Relaxed structures from a DFT study of the reaction O-AlMe(OiPr)* → O-AlMe(OH)* + MeCH=CH2 (alkene elimination; following O-H* + AlMe2(OiPr) → O-AlMe(OiPr)* + CH4; the grafted Al is bonded to one O and one OH of the surface) on hydroxylated α-Al2O3(0001), with 15.3 bridging OH per nm²

They can include metastable forms and reference structures, such as a clean host or a free molecule. Learned potentials proposed many of the starting structures, and made any amorphous part.

A slab (Al50CH24O85), relaxed in r2SCAN+rVV10 with the first 35 atoms held:
160
Lattice="12.5758 0 0 -6.2879 10.891 0 0 0 25" pbc="T T F"
Al 0.001 0 6
Al 8.085 1.556 6
Al 3.594 3.112 6
Al -0.897 4.668 6
Al 7.187 6.224 6
Al 2.696 7.78 6
Al -1.796 9.335 6
O 11.002 0.59 6.137
O 1.299 1.069 6.137
O 3.871 1.453 6.137
O 6.511 2.146 6.137
O 9.383 2.625 6.137
O -0.621 3.009 6.137
O 2.019 3.702 6.137
O 4.892 4.181 6.137
O 7.464 4.565 6.137
O -2.472 5.258 6.137
O 0.401 5.737 6.137
O 2.972 6.121 6.137
O 5.612 6.814 6.137
O -4.091 7.293 6.137
O -1.519 7.677 6.137
O 1.121 8.369 6.137
O 3.994 8.848 6.137
O 6.565 9.233 6.137
O -3.37 9.925 6.137
O -0.498 10.404 6.137
O 2.074 10.788 6.137
Al 5.39 1.038 7.002
Al 0.899 2.594 7.002
Al 8.984 4.149 7.002
Al 4.492 5.705 7.002
Al 0.001 7.261 7.002
Al -4.49 8.817 7.002
Al 3.594 10.373 7.002
Al 2.695 0.518 7.28
Al 10.78 2.075 7.281
Al 6.291 3.631 7.282
Al 1.795 5.187 7.278
Al -2.694 6.743 7.281
Al 5.391 8.298 7.283
Al 0.899 9.856 7.281
O 4.278 0.067 8.282
O 6.791 0.562 8.28
O 9.6 0.934 8.28
O -0.215 1.616 8.28
O 2.299 2.11 8.271
O 5.109 2.49 8.279
O 7.869 3.178 8.282
O 10.382 3.669 8.276
O 0.613 4.042 8.274
O 3.375 4.734 8.284
O 5.889 5.227 8.279
O 8.699 5.6 8.279
O -1.117 6.293 8.273
O 1.401 6.789 8.276
O 4.204 7.155 8.284
O 6.97 7.843 8.281
O -3.093 8.339 8.277
O -0.283 8.716 8.282
O 2.477 9.403 8.285
O 4.992 9.892 8.28
O -4.773 10.265 8.277
Al 3.597 3.102 9.144
Al 8.09 1.559 9.154
Al -0.904 4.669 9.151
Al 7.19 6.221 9.152
Al 2.692 7.785 9.152
Al -1.8 9.337 9.153
Al -6.283 10.882 9.154
Al 5.393 1.038 9.616
Al 0.888 2.575 9.6
Al 8.986 4.154 9.62
Al 4.489 5.709 9.61
Al -0.014 7.276 9.605
Al -4.487 8.814 9.616
Al 3.597 10.378 9.614
O 2.205 3.57 10.439
O 0.213 5.641 10.423
O 8.366 0.129 10.463
O 11.191 0.479 10.471
O 1.121 0.957 10.463
O 3.875 1.678 10.467
O 6.694 2.039 10.475
O 9.202 2.525 10.472
O -0.612 3.229 10.462
O 4.696 4.082 10.472
O 7.459 4.79 10.466
O -2.279 5.142 10.468
O 2.951 6.346 10.472
O 5.792 6.704 10.466
O 8.301 7.185 10.472
O -1.525 7.905 10.463
O 1.302 8.254 10.487
O 3.81 8.739 10.466
O 6.568 9.454 10.463
O -3.18 9.814 10.467
O -0.675 10.3 10.471
Al 1.76 5.144 11.27
Al 2.708 0.514 11.393
Al 10.791 2.078 11.401
Al 6.286 3.634 11.398
Al -2.689 6.727 11.407
Al 5.4 8.301 11.391
Al 0.914 9.87 11.388
Al -0.012 0.024 11.725
Al 8.071 1.59 11.727
Al 3.565 3.144 11.719
Al -0.871 4.667 11.74
Al 7.158 6.245 11.722
Al 2.696 7.803 11.732
Al -1.801 9.339 11.722
O -1.311 6.213 12.542
O 6.944 0.453 12.612
O 9.608 1.106 12.576
O -0.405 1.544 12.628
O 2.444 2.014 12.601
O 5.093 2.683 12.583
O 7.657 3.105 12.632
O -2.012 3.546 12.623
O 0.67 4.35 12.605
O 3.12 4.72 12.574
O 6.021 5.12 12.604
H 3.875 5.337 12.618
O 8.681 5.765 12.587
O 4.221 7.312 12.564
O 6.764 7.768 12.627
O -2.945 8.227 12.613
H 7.518 8.382 12.645
O -0.247 8.876 12.588
O 2.289 9.334 12.616
O 5.143 9.781 12.603
H 3.042 9.949 12.646
O -4.759 10.436 12.566
O -2.208 10.866 12.628
H 4.828 0.594 12.657
H 0.344 2.163 12.67
H 8.399 3.733 12.666
O 1.55 6.734 12.74
H 0.681 7.197 12.711
H 7.34 0.177 13.443
H 6.388 4.852 13.45
H 5.508 9.503 13.446
H 9.774 1.382 13.477
H 2.797 1.757 13.456
H 5.26 2.927 13.493
H -1.606 3.292 13.457
H 8.808 6.039 13.495
H -1.165 6.228 13.509
H 4.365 7.525 13.485
H -2.591 8.008 13.477
H -0.13 9.194 13.484
H -4.591 10.667 13.479
Al 1.347 5.28 13.954
O -0.105 5.914 14.793
H 2.992 3.788 15.26
C 2.606 4.804 15.394
H 3.487 5.457 15.363
H -0.081 5.955 15.747
H 2.2 4.866 16.408

A slab (Al50CH24O85), relaxed in r2SCAN+rVV10 with the first 35 atoms held:
160
Lattice="12.5758 0 0 -6.2879 10.891 0 0 0 25" pbc="T T F"
Al 0.001 0 6
Al 8.085 1.556 6
Al 3.594 3.112 6
Al -0.897 4.668 6
Al 7.187 6.224 6
Al 2.696 7.78 6
Al -1.796 9.335 6
O 11.002 0.59 6.137
O 1.299 1.069 6.137
O 3.871 1.453 6.137
O 6.511 2.146 6.137
O 9.383 2.625 6.137
O -0.621 3.009 6.137
O 2.019 3.702 6.137
O 4.892 4.181 6.137
O 7.464 4.565 6.137
O -2.472 5.258 6.137
O 0.401 5.737 6.137
O 2.972 6.121 6.137
O 5.612 6.814 6.137
O -4.091 7.293 6.137
O -1.519 7.677 6.137
O 1.121 8.369 6.137
O 3.994 8.848 6.137
O 6.565 9.233 6.137
O -3.37 9.925 6.137
O -0.498 10.404 6.137
O 2.074 10.788 6.137
Al 5.39 1.038 7.002
Al 0.899 2.594 7.002
Al 8.984 4.149 7.002
Al 4.492 5.705 7.002
Al 0.001 7.261 7.002
Al -4.49 8.817 7.002
Al 3.594 10.373 7.002
Al 2.695 0.518 7.279
Al 10.78 2.075 7.281
Al 6.291 3.631 7.281
Al 1.795 5.187 7.278
Al -2.694 6.743 7.281
Al 5.392 8.298 7.283
Al 0.899 9.856 7.281
O 4.278 0.067 8.282
O 6.791 0.562 8.28
O 9.6 0.934 8.279
O -0.215 1.616 8.28
O 2.299 2.11 8.271
O 5.109 2.49 8.279
O 7.869 3.178 8.282
O 10.382 3.67 8.276
O 0.613 4.042 8.274
O 3.375 4.734 8.284
O 5.889 5.227 8.28
O 8.7 5.601 8.279
O -1.117 6.293 8.273
O 1.401 6.789 8.276
O 4.204 7.155 8.284
O 6.971 7.843 8.281
O -3.092 8.339 8.278
O -0.283 8.715 8.282
O 2.477 9.403 8.285
O 4.992 9.892 8.28
O -4.773 10.266 8.278
Al 3.597 3.102 9.143
Al 8.09 1.559 9.154
Al -0.904 4.669 9.151
Al 7.19 6.222 9.153
Al 2.692 7.784 9.152
Al -1.799 9.337 9.154
Al -6.283 10.882 9.154
Al 5.394 1.038 9.616
Al 0.888 2.575 9.6
Al 8.986 4.155 9.619
Al 4.49 5.709 9.609
Al -0.013 7.276 9.605
Al -4.487 8.814 9.615
Al 3.597 10.378 9.614
O 2.206 3.57 10.438
O 0.214 5.641 10.423
O 8.366 0.129 10.463
O 11.191 0.479 10.472
O 1.121 0.958 10.463
O 3.875 1.678 10.467
O 6.694 2.039 10.474
O 9.202 2.525 10.471
O -0.612 3.229 10.462
O 4.697 4.082 10.471
O 7.459 4.79 10.466
O -2.279 5.142 10.468
O 2.951 6.347 10.472
O 5.793 6.705 10.466
O 8.301 7.185 10.472
O -1.525 7.905 10.463
O 1.302 8.254 10.488
O 3.81 8.739 10.466
O 6.569 9.455 10.464
O -3.18 9.814 10.468
O -0.675 10.3 10.471
Al 1.761 5.144 11.27
Al 2.708 0.515 11.392
Al 10.791 2.078 11.401
Al 6.286 3.635 11.397
Al -2.688 6.727 11.407
Al 5.4 8.301 11.392
Al 0.914 9.87 11.389
Al -0.012 0.024 11.726
Al 8.071 1.59 11.727
Al 3.566 3.144 11.718
Al -0.871 4.667 11.739
Al 7.159 6.245 11.722
Al 2.696 7.804 11.733
Al -1.802 9.339 11.722
O -1.309 6.214 12.54
O 6.944 0.454 12.611
O 9.608 1.106 12.576
O -0.405 1.544 12.627
O 2.446 2.014 12.602
O 5.093 2.684 12.583
O 7.657 3.106 12.632
O -2.011 3.547 12.622
O 0.67 4.351 12.605
O 3.121 4.719 12.571
O 6.022 5.121 12.603
H 3.876 5.336 12.616
O 8.681 5.765 12.587
O 4.221 7.311 12.564
O 6.764 7.768 12.628
O -2.944 8.227 12.614
H 7.518 8.382 12.649
O -0.247 8.877 12.588
O 2.289 9.334 12.616
O 5.143 9.781 12.603
H 3.041 9.95 12.647
O -4.759 10.439 12.571
O -2.207 10.867 12.628
H 4.831 0.593 12.655
H 0.343 2.164 12.67
H 8.4 3.733 12.666
O 1.548 6.735 12.742
H 0.678 7.195 12.709
H 7.337 0.181 13.444
H 6.391 4.851 13.447
H 5.507 9.503 13.446
H 9.773 1.384 13.477
H 2.809 1.755 13.452
H 5.258 2.932 13.493
H -1.607 3.294 13.456
H 8.806 6.044 13.494
H -1.171 6.224 13.508
H 4.365 7.517 13.487
H -2.589 8.009 13.478
H -0.13 9.195 13.484
H -4.597 10.692 13.479
Al 1.343 5.282 13.955
O -0.117 5.896 14.795
H 2.886 3.747 15.307
H 3.55 5.361 15.286
C 2.611 4.806 15.388
H -0.078 5.967 15.748
H 2.25 4.965 16.408

A slab (Al50CH24O85), relaxed in r2SCAN+rVV10 with the first 35 atoms held:
160
Lattice="12.5758 0 0 -6.2879 10.891 0 0 0 25" pbc="T T F"
Al 0.001 0 6
Al 8.085 1.556 6
Al 3.594 3.112 6
Al -0.897 4.668 6
Al 7.187 6.224 6
Al 2.696 7.78 6
Al -1.796 9.335 6
O 11.002 0.59 6.137
O 1.299 1.069 6.137
O 3.871 1.453 6.137
O 6.511 2.146 6.137
O 9.383 2.625 6.137
O -0.621 3.009 6.137
O 2.019 3.702 6.137
O 4.892 4.181 6.137
O 7.464 4.565 6.137
O -2.472 5.258 6.137
O 0.401 5.737 6.137
O 2.972 6.121 6.137
O 5.612 6.814 6.137
O -4.091 7.293 6.137
O -1.519 7.677 6.137
O 1.121 8.369 6.137
O 3.994 8.848 6.137
O 6.565 9.233 6.137
O -3.37 9.925 6.137
O -0.498 10.404 6.137
O 2.074 10.788 6.137
Al 5.39 1.038 7.002
Al 0.899 2.594 7.002
Al 8.984 4.149 7.002
Al 4.492 5.705 7.002
Al 0.001 7.261 7.002
Al -4.49 8.817 7.002
Al 3.594 10.373 7.002
Al 2.695 0.518 7.28
Al 10.78 2.075 7.281
Al 6.291 3.631 7.282
Al 1.795 5.187 7.278
Al -2.694 6.743 7.281
Al 5.391 8.298 7.283
Al 0.899 9.856 7.281
O 4.277 0.067 8.282
O 6.791 0.562 8.28
O 9.6 0.933 8.28
O -0.215 1.616 8.28
O 2.299 2.11 8.271
O 5.109 2.49 8.279
O 7.869 3.178 8.282
O 10.382 3.669 8.276
O 0.613 4.042 8.274
O 3.375 4.734 8.284
O 5.889 5.227 8.28
O 8.699 5.601 8.279
O -1.118 6.293 8.273
O 1.401 6.789 8.276
O 4.204 7.155 8.284
O 6.97 7.843 8.281
O -3.093 8.339 8.277
O -0.283 8.716 8.282
O 2.477 9.403 8.285
O 4.992 9.892 8.28
O -4.773 10.265 8.278
Al 3.597 3.102 9.143
Al 8.09 1.559 9.154
Al -0.904 4.669 9.151
Al 7.19 6.221 9.152
Al 2.692 7.784 9.152
Al -1.799 9.337 9.154
Al -6.283 10.882 9.154
Al 5.393 1.038 9.616
Al 0.888 2.575 9.6
Al 8.986 4.154 9.619
Al 4.49 5.709 9.61
Al -0.014 7.276 9.605
Al -4.487 8.814 9.616
Al 3.597 10.378 9.614
O 2.205 3.57 10.439
O 0.213 5.641 10.423
O 8.366 0.128 10.464
O 11.191 0.479 10.472
O 1.121 0.957 10.463
O 3.875 1.679 10.467
O 6.694 2.039 10.474
O 9.202 2.524 10.471
O -0.612 3.229 10.461
O 4.697 4.082 10.472
O 7.459 4.79 10.466
O -2.279 5.142 10.468
O 2.951 6.346 10.472
O 5.793 6.705 10.466
O 8.301 7.185 10.472
O -1.525 7.905 10.462
O 1.302 8.254 10.488
O 3.81 8.739 10.467
O 6.568 9.455 10.465
O -3.181 9.813 10.468
O -0.675 10.3 10.471
Al 1.761 5.145 11.271
Al 2.707 0.514 11.393
Al 10.79 2.078 11.401
Al 6.286 3.634 11.397
Al -2.689 6.727 11.407
Al 5.4 8.301 11.392
Al 0.913 9.869 11.388
Al -0.012 0.024 11.726
Al 8.071 1.59 11.727
Al 3.566 3.144 11.718
Al -0.871 4.666 11.739
Al 7.159 6.246 11.722
Al 2.696 7.804 11.732
Al -1.802 9.338 11.722
O -1.31 6.214 12.541
O 6.944 0.453 12.612
O 9.608 1.106 12.576
O -0.406 1.544 12.628
O 2.446 2.014 12.602
O 5.093 2.683 12.583
O 7.657 3.106 12.632
O -2.013 3.546 12.622
O 0.669 4.348 12.604
O 3.121 4.719 12.573
O 6.021 5.121 12.603
H 3.875 5.335 12.618
O 8.681 5.765 12.587
O 4.22 7.311 12.564
O 6.764 7.768 12.628
O -2.944 8.226 12.613
H 7.518 8.382 12.649
O -0.247 8.877 12.588
O 2.288 9.333 12.617
O 5.143 9.781 12.604
H 3.041 9.948 12.647
O -4.759 10.44 12.572
O -2.207 10.867 12.627
H 4.831 0.594 12.655
H 0.342 2.165 12.67
H 8.399 3.733 12.666
O 1.549 6.731 12.739
H 0.678 7.19 12.707
H 7.339 0.178 13.443
H 6.387 4.854 13.45
H 5.508 9.503 13.446
H 9.774 1.381 13.477
H 2.809 1.756 13.453
H 5.26 2.928 13.493
H -1.608 3.293 13.457
H 8.808 6.038 13.495
H -1.167 6.226 13.508
H 4.364 7.521 13.487
H -2.589 8.006 13.477
H -0.13 9.195 13.484
H -4.597 10.695 13.48
Al 1.345 5.277 13.954
O -0.113 5.897 14.793
H 2.891 3.735 15.296
H 3.541 5.355 15.304
C 2.606 4.79 15.39
H -0.073 5.973 15.745
H 2.235 4.931 16.409
